Relaxed structures: amorphous Zr67Ge5Te28 oxide

A learned potential made each cell by melting and quenching, and DFT then relaxed it at 0 K.

A cell of the glass, with its volume free (Ge2O66Te9Zr22), relaxed in r2SCAN+rVV10:
99
Lattice="11.2113 0 0 0 11.2113 0 0 0 11.2113" pbc="T T T"
O 3.172 8.704 0.042
O 0.712 5.641 0.189
O 0.196 0.404 0.434
Zr 7.441 1.562 0.426
Zr 4.42 7.014 0.465
Zr 4.285 10.465 0.702
O 3.558 1.099 0.811
O 0.87 3.023 1.238
O 8.189 6.953 1.183
Zr 10.327 6.609 1.332
Zr 5.633 4.114 1.437
O 0.342 8.178 1.436
Te 1.911 4.775 1.454
Zr 1.728 1.066 1.695
O 2.797 6.624 1.73
Zr 10.113 2.801 1.766
O 5.732 6.169 1.838
O 2.329 10.344 1.832
O 6.074 2.097 1.856
O 9.701 4.757 2.017
O 8.675 1.307 2.087
O 4.472 8.696 2.108
Zr 2.078 8.451 2.373
O 4.112 3.591 2.654
O 5.261 10.954 2.764
O 0.007 1.324 2.939
O 0.797 5.36 2.897
O 6.95 4.362 3.071
Zr 7.256 6.421 3.238
O 9.642 9.81 3.206
Zr 4.666 1.77 3.337
O 6.948 8.498 3.261
O 9.648 7.031 3.42
O 2.638 1.378 3.465
Te 5.315 9.277 3.744
Zr 9.664 0.496 3.788
O 9.569 3.133 3.955
O 0.818 8.304 4.034
Zr 10.311 4.999 4.188
O 3.308 8.055 4.237
Ge 10.298 8.529 4.185
O 5.653 6.529 4.664
O 5.828 2.474 4.779
Zr 7.618 3.433 4.842
Te 3.91 5.744 4.763
O 2.566 10.314 4.812
O 8.405 5.375 4.874
O 8.197 1.329 5.038
Te 2.036 0.823 5.427
O 10.752 11.13 5.42
O 3.861 1.272 5.69
O 0.122 4.438 5.783
Te 2.359 8.523 5.861
O 10.066 8.538 5.94
O 7.861 9.986 5.903
O 4.385 4.399 5.951
O 2.997 6.589 6.233
Ge 7.852 0.462 6.498
Zr 5.011 2.669 6.819
O 7.08 3.44 6.851
O 6.277 0.809 7.086
O 3.729 8.978 7.123
Te 8.06 8.587 7.219
Zr 10.909 10.271 7.187
O 1.6 11.089 7.179
O 9.259 0.552 7.549
O 2.816 3.055 7.646
Zr 0.016 4.242 7.725
O 10.425 6.035 8.126
O 9.501 9.071 8.315
O 9.318 3.517 8.416
O 6.872 9.592 8.358
O 5.306 4.064 8.546
O 4.489 1.503 8.631
O 0.417 2.43 8.739
O 1.546 5.208 8.762
O 1.234 8.505 8.853
Te 2.479 1.763 9.027
Zr 7.301 3.899 9.021
Zr 5.927 0.096 9.07
Zr 3.221 8.726 9.103
Zr 3.554 4.752 9.237
O 11.056 11.05 9.191
Zr 9.744 1.693 9.298
O 7.446 1.739 9.38
Zr 0.384 6.757 9.467
O 3.733 6.831 9.522
O 7.445 5.895 9.707
O 4.215 10.382 9.737
O 2.766 3.158 10.268
O 9.968 7.097 10.618
Te 7.788 7.535 10.589
O 8.896 0.014 10.65
Te 10.485 10.237 10.808
O 5.988 8.07 10.95
O 6.142 0.052 11.14
O 9.377 2.598 11.104
O 6.828 3.512 11.06
O 4.329 5.002 11.178

A cell of the glass, with its volume free (GeO68Te10Zr23), relaxed in r2SCAN+rVV10:
102
Lattice="11.171 0 0 0 11.171 0 0 0 11.171" pbc="T T T"
O 6.345 4.047 0.055
O 8.347 10.315 0.076
O 6.965 1.48 0.219
O 0.452 4.005 0.245
Zr 8.272 4.921 0.163
Zr 5.14 2.504 0.669
O 9.987 8.006 0.701
Zr 8.941 1.158 0.847
O 9.119 3.188 0.803
Te 6.268 8.135 1.01
O 7.489 6.377 1.313
O 1.539 7.531 1.294
O 5.505 9.893 1.509
O 10.059 5.602 1.551
Zr 3.117 5.887 1.825
O 4.843 7.132 1.802
O 3.955 4.017 1.87
O 10.67 1.581 2.113
Zr 11.09 3.698 2.109
Te 1.002 9.128 2.126
O 2.714 9.91 2.221
O 4.965 1.652 2.495
O 7.445 8.53 2.466
O 8.16 0.632 2.582
Zr 8.957 6.962 2.692
O 1.654 2.587 2.78
O 1.399 5.213 2.815
Zr 4.419 10.738 3.072
Te 0.634 0.87 3.517
Zr 3.497 2.873 3.592
O 9.631 3.605 3.625
O 3.157 6.821 3.801
O 0.902 8.327 3.843
Zr 8.165 10.165 3.754
O 10.347 10.752 3.836
O 9.444 8.506 3.888
O 7.956 5.773 4.024
O 3.225 0.883 4.246
O 10.44 6.072 4.242
Te 6.826 2.059 4.263
O 5.203 5.169 4.313
O 6.315 0.24 4.372
Te 4.947 7.04 4.496
O 4.095 9.587 4.572
Zr 1.294 6.265 4.669
O 0.441 1.991 5.035
Te 9.23 4.786 5.025
O 6.904 8.936 5.033
O 2.922 3.98 5.129
O 5.245 2.711 5.165
Zr 10.605 9.245 5.427
O 8.836 10.504 5.707
O 1.029 10.397 5.834
O 7.778 2.09 5.908
Zr 2.945 10.715 5.942
O 0.798 4.991 6.193
O 4.241 6.583 6.239
O 0.555 7.647 6.177
Zr 4.934 4.498 6.318
Zr 1.472 3.004 6.488
O 6.726 5.362 6.701
Te 7.334 9.56 6.742
O 2.817 1.351 6.968
O 8.855 8.395 6.999
O 3.733 9.358 7.125
O 9.593 5.909 7.289
O 6.283 7.968 7.562
O 3.234 3.714 7.691
O 0.056 2.682 7.845
Zr 0.294 6.477 7.793
Zr 7.495 1.986 7.933
Zr 7.833 6.603 7.903
O 5.832 3.395 8.144
O 2.45 6.556 8.056
Zr 4.196 7.824 8.148
O 5.689 0.93 8.423
O 8.047 0.291 8.827
Zr 3.841 1.813 8.758
O 2.924 11 9.041
O 8.608 3.094 9.096
O 0.783 4.918 9.094
O 4.717 5.866 9.094
Zr 2.787 4.988 9.288
Te 0.836 0.454 9.44
O 7.26 5.514 9.535
O 11.133 7.521 9.538
Zr 10.577 3.344 9.636
Ge 5.777 4.517 9.558
O 1.86 2.034 9.741
O 8.208 7.992 9.682
O 5.212 9.537 9.736
O 2.962 8.296 9.786
O 4.183 3.508 10.134
O 9.777 5.308 10.124
Zr 6.507 11.09 10.101
Te 9.612 9.023 10.284
O 10.521 1.329 10.435
Te 3.396 9.922 10.58
O 4.549 0.971 10.709
O 1.227 10.514 10.925
O 2.384 5.715 11.148
Zr 0.232 6.2 11.13

A cell of the glass, with its volume free (Ge2O66Te9Zr22), relaxed in r2SCAN+rVV10:
99
Lattice="11.0252 0 0 0 11.0252 0 0 0 11.0252" pbc="T T T"
Zr 2.323 2.674 0.13
O 5.515 8.674 0.615
O 1.828 6.008 0.682
O 4.786 6.124 0.683
O 9.959 7.139 0.891
O 6.449 2.957 1
O 0.514 3.455 1.065
O 9.066 4.494 1.132
Te 3.856 10.592 1.123
O 9.228 1.588 1.166
Zr 0.155 5.425 1.515
O 10.276 9.834 1.491
O 2.493 0.843 1.699
Te 7.466 1.415 1.693
Zr 4.897 4.25 1.792
O 3.011 3.436 1.977
O 3.234 9.046 2.086
Zr 4.754 7.633 2.252
Ge 8.394 4.501 2.75
O 6.715 7.627 2.897
O 6.697 4.829 3.104
O 4.175 5.787 3.077
Te 0.3 10.087 3.127
O 8.212 2.768 3.225
O 5.013 2.716 3.271
O 9.729 5.39 3.424
O 1.09 5.605 3.413
Zr 3.074 1.916 3.496
O 0.044 8.255 3.506
Te 8.214 8.544 3.557
O 1.009 1.608 4.104
O 3.85 0.231 4.174
O 4.528 8.252 4.24
O 9.822 10.568 4.198
Zr 2.787 5.46 4.447
Zr 6.559 3.134 4.609
Zr 10.883 6.697 4.804
O 2.712 3.487 4.895
O 8.757 7.333 4.949
O 7.379 9.617 4.863
O 1.559 9.968 5.082
O 6.988 1.249 5.225
Te 0.346 2.853 5.331
O 1.975 7.056 5.438
Zr 3.596 9.664 5.373
Te 5.787 7.054 5.657
O 4.363 5.706 5.892
Zr 8.686 10.947 5.946
O 5.018 2.957 5.969
O 7.746 4.016 5.954
O 9.853 1.949 6.144
O 10.685 8.228 6.373
O 10.394 5.809 6.625
Ge 0.825 9.493 6.625
O 4.617 8.121 6.703
O 1.43 2.354 6.826
O 1.879 5.006 6.845
O 4.467 10.79 6.831
Zr 5.753 1.342 6.967
O 10.68 10.738 7.026
Zr 3.414 3.607 7.128
O 6.912 7.023 7.214
Zr 8.917 7.377 7.303
O 2.365 8.961 7.324
Zr 2.993 6.872 7.372
O 7.848 1.043 7.502
O 8.4 9.518 7.49
Zr 8.376 3.27 7.667
O 3.968 2.026 8.205
Zr 0.217 1.254 8.287
O 6.414 3.052 8.26
Zr 0.402 5.124 8.33
O 3.97 5.171 8.326
O 8.6 5.322 8.262
O 1.885 0.212 8.367
O 10.429 3.233 8.434
O 5.831 0.63 8.9
O 1.652 6.611 8.913
Zr 3.712 10.906 8.861
O 5.962 9.384 9.109
O 9.617 7.334 9.223
Zr 7.771 10.724 9.2
O 9.498 0.904 9.445
O 4.032 7.487 9.434
O 1.925 4.03 9.599
O 8.265 3.532 9.943
Zr 5.667 2.371 10.023
Te 5.821 7.78 9.998
Te 8.603 5.502 10.193
O 0.778 1.675 10.27
O 10.46 5.027 10.295
Zr 3.19 5.687 10.256
O 3.914 1.284 10.584
O 8.501 9.317 10.579
O 3.125 9.902 10.575
Zr 10.078 2.709 10.77
O 4.265 3.82 10.804
O 6.993 0.862 10.912
Te 10.254 8.691 10.872

A cell of the glass, with its volume free (Ge2O66Te9Zr22), relaxed in r2SCAN+rVV10:
99
Lattice="11.0799 0 0 0 11.0799 0 0 0 11.0799" pbc="T T T"
Zr 7.868 8.618 0.193
O 6.677 6.742 0.292
O 6.384 10.099 0.323
O 0.869 0.305 0.61
O 10.683 3.179 0.759
Te 9.871 5.505 1.032
O 2.484 2.175 1.077
O 9.098 7.269 1.137
Zr 2.797 11.055 1.203
O 4.219 7.383 1.289
Te 2.305 7.651 1.306
O 8.231 4.638 1.385
Zr 6.1 4.924 1.617
O 0.143 8.805 1.748
O 3.926 4.506 1.809
O 9.764 0.9 2.034
Zr 0.548 1.874 2.149
O 8.14 9.257 2.23
O 4.668 0.46 2.267
O 2.887 9.197 2.437
Zr 6.353 10.236 2.421
O 6.245 3.166 2.499
O 10.344 5.907 2.818
O 1.864 0.482 3.041
O 6.06 6.17 3.112
O 2.463 6.654 3.127
Zr 9.902 8.122 3.119
O 1.225 3.541 3.237
Zr 4.485 7.432 3.423
O 7.076 0.616 3.551
Zr 2.873 4.566 3.569
Zr 5.313 1.894 3.664
O 5.542 9.063 3.72
Zr 9.163 0.681 3.863
O 10.841 1.803 4.164
Zr 2.692 10.323 4.376
O 4.019 3.218 4.525
Te 8.249 5.291 4.537
O 9.641 9.879 4.493
O 8.596 7.128 4.558
O 0.366 8.032 4.621
O 3.991 5.947 4.94
O 4.025 0.543 5.046
O 3.324 8.406 4.983
O 8.545 2.133 5.23
O 1.426 5.136 5.194
Zr 0.394 3.354 5.328
Zr 1.947 7.008 5.636
O 5.965 2.073 5.664
O 9.622 4.798 5.822
O 6.851 5.294 5.801
O 1.427 10.342 5.843
Zr 10.798 9.452 6.144
O 1.946 2.496 6.151
Zr 3.838 1.916 6.625
Zr 4.984 5.458 6.618
Te 7.461 1.486 6.651
Te 4.919 9.297 6.934
O 10.285 0.286 6.99
O 7.035 9.544 6.964
O 5.428 7.46 7.057
O 0.672 7.73 7.127
O 10.667 2.946 7.322
O 2.977 5.839 7.44
Te 7.801 7.856 7.416
O 4.706 3.674 7.531
O 7.694 3.166 7.578
O 3.187 8.659 7.652
O 9.529 8.681 7.727
O 3.103 0.52 7.849
Zr 9.417 4.353 7.946
O 5.697 1.376 8.052
Te 0.335 1.191 8.181
O 9.19 6.318 8.434
O 0.365 5.412 8.488
O 6.344 5.471 8.52
Ge 10.763 7.181 8.501
Ge 2.101 5.077 8.797
O 5.087 9.803 8.796
Zr 2.797 10.029 9.042
O 0.764 10.372 9.004
Zr 6.106 3.335 9.066
O 2.323 3.369 9.17
O 7.158 7.963 9.265
O 10.054 1.356 9.583
Zr 5.651 0.422 9.929
O 8.901 3.861 9.864
Te 5.546 6.616 9.87
O 7.224 1.801 10.046
O 0.131 7.8 10.037
O 4.797 2.37 10.324
O 2.701 5.589 10.388
O 3.77 0.101 10.514
O 9.172 9.81 10.525
O 5.344 4.737 10.638
Zr 0.011 9.692 10.933
Te 9.094 2.3 10.972
Zr 3.322 3.567 11.028
O 2.285 9.237 11.03

A cell of the glass, with its volume free (GeO68Te10Zr23), relaxed in r2SCAN+rVV10:
102
Lattice="11.1764 0 0 0 11.1764 0 0 0 11.1764" pbc="T T T"
O 2.011 10.448 0.049
Te 5.081 1.826 0.055
Zr 1.293 1.377 0.209
O 7.251 4.08 0.263
Zr 9.041 10.801 0.339
Zr 3.576 7.358 0.392
O 1.534 7.538 0.377
O 10.015 4.848 0.521
O 1.346 3.333 0.639
O 6.879 7.109 0.609
O 4.532 9.123 0.729
O 10.752 0.55 1.123
O 4.69 3.375 1.13
O 4.772 0.414 1.398
O 7.479 0.598 1.365
Te 8.771 7.39 1.401
Zr 6.162 5.29 1.51
O 4.19 5.846 1.681
Zr 6.296 9.947 1.696
O 9.027 2.74 1.781
Zr 2.833 4.171 1.809
O 1.298 5.592 1.895
O 8.313 9.168 1.935
Zr 3.034 10.338 1.895
O 2.081 0.921 2.07
Zr 1.083 7.629 2.45
O 3.131 8.093 2.49
O 1.132 9.701 2.516
O 7.956 6.035 2.568
O 10.263 7.659 2.782
O 5.943 8.165 2.907
Te 10.155 3.742 2.98
Zr 7.685 1.491 3.135
Zr 0.217 0.273 3.208
O 0.152 2.396 3.409
O 6.063 4.626 3.426
O 3.141 3.565 3.585
O 6.758 10.831 3.615
O 9.347 0.516 3.803
O 4.186 10.072 3.768
O 5.862 1.976 3.969
Te 4.526 8.178 4.06
O 8.671 3.285 4.165
O 1.162 7.152 4.484
O 1.679 0.45 4.64
Zr 7.739 5.156 4.679
O 9.597 5.898 4.713
Zr 4.734 3.619 4.829
O 10.903 9.79 4.842
Zr 10.265 7.706 4.984
Zr 5.45 0.3 5.129
O 8.51 8.768 5.138
O 6.569 6.692 5.347
Zr 9.065 10.668 5.627
O 3.784 5.2 5.719
O 5.617 9.078 5.756
O 6.555 3.947 5.947
Zr 2.232 6.32 6.011
O 7.204 0.325 6.201
O 4.55 2.125 6.212
Te 1.14 10.84 6.248
O 10.656 0.567 6.438
Te 7.006 7.987 6.632
O 4.109 10.923 6.587
O 2.944 8.011 6.725
O 8.599 5.046 6.828
O 0.815 5.313 6.944
O 10.308 7.521 7.058
O 1.851 1.216 7.216
Zr 4.275 9.188 7.67
O 8.928 10.055 7.676
Te 7.227 4.101 7.799
O 7.921 2.386 7.915
O 5.572 7.36 7.901
Zr 3.828 1.453 8.015
Te 0.755 2.755 8.044
Zr 10.306 5.653 8.012
O 2.571 3.267 8.312
Zr 7.383 0.328 8.371
O 6.224 9.667 8.411
O 0.704 9.484 8.782
O 3.247 10.654 8.781
O 5.59 1.059 8.885
Zr 9.999 8.723 8.871
Te 3.945 5.169 9.086
O 8.215 7.571 9.134
O 0.253 4.293 9.317
O 8.769 4.66 9.268
O 4.891 3.613 9.36
O 0.54 1.597 9.516
O 10.874 6.784 9.597
O 3.31 8.256 9.577
Ge 2.153 9.623 9.7
O 8.644 0.598 9.89
Zr 6.515 8.043 9.861
O 5.061 6.309 10.293
O 3.348 1.635 10.53
O 2.741 5.323 10.585
O 9.897 9.196 10.789
Te 8.949 3.517 10.851
Zr 0.659 5.528 10.944
O 7.033 9.726 10.954

A cell of the glass, with its volume free (Ge2O66Te9Zr22), relaxed in r2SCAN+rVV10:
99
Lattice="11.0095 0 0 0 11.0095 0 0 0 11.0095" pbc="T T T"
O 7.264 4.066 0.089
O 3.108 10.903 0.282
O 5.77 10.216 0.466
O 9.906 4.347 0.837
O 0.09 0.404 0.886
O 1.622 3.072 0.884
O 4.273 3.144 0.866
O 0.965 5.959 0.9
O 10.798 8.357 1.114
O 3.382 5.693 1.187
Te 10.2 6.455 1.211
Ge 5.686 2.18 1.334
O 7.653 8.635 1.322
Te 7.521 10.569 1.607
O 7.308 5.967 1.86
Zr 8.181 4.182 1.992
O 4.506 8.071 2.054
Zr 0.203 9.938 2.158
Zr 4.179 10.203 2.194
O 4.733 1.085 2.318
O 6.997 2.625 2.34
Zr 2.882 4.024 2.282
Te 2.745 7.241 2.325
O 2.191 10.049 2.655
O 9.191 10.274 2.809
Zr 6.572 7.492 2.891
O 6.264 9.714 3.163
O 9.695 3.078 3.467
O 2.585 5.688 3.6
O 1.643 3.155 3.719
Te 0.431 1.755 3.825
O 4.486 3.632 3.806
O 5.346 6.328 3.956
O 8.215 7.697 4.007
O 7.706 4.485 4.113
O 2.975 8.039 4.146
O 0.176 9.476 4.214
O 4.017 10.454 4.422
Zr 9.193 9.233 4.662
O 5.949 1.405 4.943
O 1.652 0.792 5.012
Te 4.222 2.133 5.044
Zr 2.098 9.693 5.071
Zr 5.92 10.371 5.143
Te 8.951 3.422 5.225
Zr 5.867 4.949 5.164
O 10.65 2.028 5.544
Zr 2.829 6.633 5.636
O 7.984 10.67 5.571
O 10.189 4.715 5.701
O 6.182 8.421 5.856
O 1.145 7.69 6.037
O 5.054 3.303 6.337
O 7.455 5.381 6.416
O 4.527 5.773 6.525
O 3.488 8.461 6.556
O 9.647 9.063 6.603
O 2.148 5.031 6.855
O 1.345 10.26 6.965
O 2.709 2.393 7.1
Zr 0.985 1.393 7.161
O 5.385 10.426 7.205
Zr 0.251 5.019 7.489
Te 5.13 8.491 7.497
O 9.935 6.644 7.577
Zr 8.45 10.475 7.597
Zr 0.351 8.606 7.78
Zr 3.805 4.106 7.867
O 10.088 0.543 7.988
O 0.098 3.122 8.006
Te 8.167 6.114 7.966
O 7.273 1.078 8.466
O 8.71 4.401 8.531
O 1.461 7.149 8.608
O 7.063 9.41 8.832
O 5.859 4.174 8.966
O 9.644 9.252 9.107
O 4.105 9.629 9.149
O 4.313 1.557 9.234
O 4.05 5.902 9.287
Zr 5.659 0.087 9.485
Zr 7.659 2.825 9.524
O 1.126 1.452 9.603
O 2.603 3.825 9.567
O 0.338 5.136 9.562
O 1.085 9.762 9.55
Zr 10.459 0.082 10.045
O 6.588 6.911 10.047
Zr 2.156 6.11 10.143
O 9.466 2.124 10.19
Ge 2.704 9.532 10.2
Zr 0.117 3.337 10.338
Zr 8.111 8.434 10.327
Zr 2.888 1.963 10.53
Te 5.592 5.382 10.5
O 9.35 6.813 10.576
O 6.425 1.614 10.827
O 8.58 10.465 10.945
O 2.686 7.976 10.961
